Relaxed structures: I4/mmm Sr3Ti2O7(001) on P4mm BaTiO3(100)

1 cell of Sr3Ti2O7(001) on 1 of BaTiO3(100), with [100] along [010]; the film is strained by +3.6% and +2.1% in the plane and −1.5% along its normal. The learned potential PET-MAD placed the film on the substrate, for up to three pairs of terminations. DFT then relaxed up to 6 Å on each side of the interface, with the rest of the substrate held and the rest of the film rigid, and the same atoms of each slab alone.

The interface (5 Ba, 29 O, 6 Sr and 9 Ti atoms), relaxed in r2SCAN+rVV10:
49
Lattice="3.9762 0 0 0 4.0379 0 0 0 51.2" pbc="T T F"
Ba 0.01 0.02 6.936
O 1.981 1.968 6.891
O 3.968 1.98 8.802
Ti 2.004 2.074 8.784
O 1.986 3.969 8.794
Ba 0.004 0.014 10.842
O 1.986 1.972 10.831
O 0 1.974 12.802
Ti 1.988 2.087 12.802
O 1.988 3.953 12.802
Ba 0 0.013 14.79
O 1.988 1.974 14.79
O 0 1.974 16.778
Ti 1.988 2.087 16.778
O 1.988 3.953 16.778
Ba 0 0.013 18.766
O 1.988 1.974 18.766
O 0.032 1.975 20.755
Ti 1.94 2.093 20.755
O 1.998 3.948 20.755
Ba 3.958 0.015 22.742
O 2.006 1.97 22.736
Ti 1.93 2.095 24.73
O 0.037 1.973 24.752
O 1.999 3.949 24.763
Sr 3.938 0.058 26.637
O 2.033 1.921 26.638
O 0.035 1.967 28.558
Ti 1.934 2.091 28.561
O 2.001 3.952 28.557
Sr 3.959 0.018 30.445
O 2.022 1.945 30.474
O 0.016 1.977 32.39
Ti 2.004 1.978 32.424
O 2.004 3.997 32.39
Sr 0.016 3.997 34.131
O 2.004 1.979 34.347
O 0.016 3.998 36.591
Sr 2.004 1.978 36.807
O 0.015 1.978 38.547
Ti 0.016 3.997 38.514
O 2.004 3.996 38.547
Sr 2.012 1.979 40.442
O 0.013 3.997 40.457
O 0.025 1.975 42.4
Ti 0.037 4.006 42.443
O 2.003 3.998 42.395
Sr 2.024 1.982 44.07
O 0.008 3.994 44.311

The strained slab of I4/mmm Sr3Ti2O7(001) alone (14 O, 6 Sr and 4 Ti atoms), relaxed in r2SCAN+rVV10:
24
Lattice="3.9762 0 0 0 4.0379 0 0 0 30.72" pbc="T T F"
O 2.004 1.898 6.518
Sr 0.032 0.086 6.751
O 0.02 1.999 8.437
Ti 2.021 2.08 8.392
O 2.012 3.974 8.435
Sr 0.026 0.008 10.386
O 2.006 1.945 10.364
O 0.021 1.975 12.277
Ti 2.009 1.976 12.311
O 2.008 3.995 12.276
Sr 0.021 3.994 14.018
O 2.009 1.976 14.233
O 0.021 3.996 16.477
Sr 2.009 1.975 16.693
O 0.019 1.976 18.434
Ti 0.021 3.995 18.4
O 2.009 3.994 18.434
Sr 2.016 1.976 20.328
O 0.017 3.994 20.343
O 0.029 1.973 22.286
Ti 0.041 4.003 22.329
O 2.008 3.996 22.281
Sr 2.028 1.98 23.956
O 0.012 3.992 24.198
